Relaxed crystal structures

Li3NiCoMnO6 (C2), relaxed in r2SCAN+U:
{"group": "C2", "cell": {"a": 4.957, "b": 8.584, "c": 5.009, "beta": 109.38}, "sites": [["Li", "2a", 0, 0, 0], ["Li", "2a", 0, 0.3331, 0], ["Li", "2a", 0, 0.6705, 0], ["Ni", "2b", 0, 0.1671, 0.5], ["Co", "2b", 0, 0.8339, 0.5], ["Mn", "2b", 0, 0.5005, 0.5], ["O", "4c", 0.2225, 0.6658, 0.7264], ["O", "4c", 0.2469, 0.4912, 0.2769], ["O", "4c", 0.2493, 0.3444, 0.7238]]}

MnBO3 (C2/c), relaxed in r2SCAN+U:
{"group": "C2/c", "cell": {"a": 7.799, "b": 4.798, "c": 5.507, "beta": 117.68}, "sites": [["Mn", "4c", 0.25, 0.25, 0], ["B", "4e", 0.5, 0.2718, 0.75], ["O", "4e", 0.5, 0.5606, 0.75], ["O", "8f", 0.354, 0.1257, 0.7647]]}

MnFeO(AsO4) (C2/c), relaxed in r2SCAN+U:
{"group": "C2/c", "cell": {"a": 7.946, "b": 7.983, "c": 7.303, "beta": 122.03}, "sites": [["Fe", "4b", 0, 0.5, 0], ["Mn", "4c", 0.25, 0.25, 0], ["As", "4e", 0, 0.1256, 0.25], ["O", "4e", 0, 0.5936, 0.25], ["O", "8f", 0.0188, 0.2483, 0.0736], ["O", "8f", 0.8026, -0.004, 0.1385]]}

Mn2O(AsO4) (C2/c), relaxed in r2SCAN+U:
{"group": "C2/c", "cell": {"a": 7.693, "b": 8.272, "c": 7.102, "beta": 121.43}, "sites": [["Mn", "4b", 0, 0.5, 0], ["Mn", "4c", 0.25, 0.25, 0], ["As", "4e", 0, 0.1194, 0.25], ["O", "4e", 0, 0.5893, 0.25], ["O", "8f", 0.0075, 0.2376, 0.0624], ["O", "8f", 0.8003, -0.0108, 0.1469]]}

MnFeAsO6 (P-421m), relaxed in r2SCAN+U:
{"group": "P-42_1m", "cell": {"a": 4.437, "c": 8.767}, "sites": [["Fe", "2c", 0, 0.5, 0.0831], ["Mn", "2c", 0, 0.5, 0.4155], ["As", "2c", 0, 0.5, 0.7467], ["O", "4e", 0.3107, 0.8107, 0.1008], ["O", "4e", 0.3084, 0.8084, 0.4166], ["O", "4e", 0.2952, 0.7952, 0.7386]]}

MnFeAsO6 (P42nm), relaxed in r2SCAN+U:
{"group": "P4_2nm", "cell": {"a": 4.45, "c": 8.721}, "sites": [["Fe", "2a", 0, 0, 0], ["Mn", "2a", 0, 0, 0.3297], ["As", "2a", 0, 0, 0.6651], ["O", "4c", 0.3159, 0.3159, 0.0022], ["O", "4c", 0.3042, 0.3042, 0.3205], ["O", "4c", 0.2937, 0.2937, 0.6691]]}

MnFeVO6 (P-421m), relaxed in r2SCAN+U:
{"group": "P-42_1m", "cell": {"a": 4.478, "c": 8.739}, "sites": [["Fe", "2c", 0, 0.5, 0.0898], ["Mn", "2c", 0, 0.5, 0.4214], ["V", "2c", 0, 0.5, 0.754], ["O", "4e", 0.3073, 0.8073, 0.0961], ["O", "4e", 0.3036, 0.8036, 0.417], ["O", "4e", 0.2977, 0.7977, 0.7378]]}

MnFeAsO6 (P-421m), relaxed in r2SCAN:
{"group": "P-42_1m", "cell": {"a": 4.429, "c": 8.739}, "sites": [["Fe", "2c", 0, 0.5, 0.0827], ["Mn", "2c", 0, 0.5, 0.415], ["As", "2c", 0, 0.5, 0.7462], ["O", "4e", 0.3099, 0.8099, 0.1004], ["O", "4e", 0.3083, 0.8083, 0.4171], ["O", "4e", 0.2954, 0.7954, 0.7386]]}

NiMnO(AsO4) (C2/c), relaxed in r2SCAN:
{"group": "C2/c", "cell": {"a": 7.549, "b": 8.009, "c": 7.034, "beta": 120.55}, "sites": [["Mn", "4b", 0, 0.5, 0], ["Ni", "4c", 0.25, 0.25, 0], ["As", "4e", 0, 0.1108, 0.25], ["O", "4e", 0, 0.599, 0.25], ["O", "8f", 0.0184, 0.2327, 0.0674], ["O", "8f", 0.7972, -0.022, 0.1412]]}
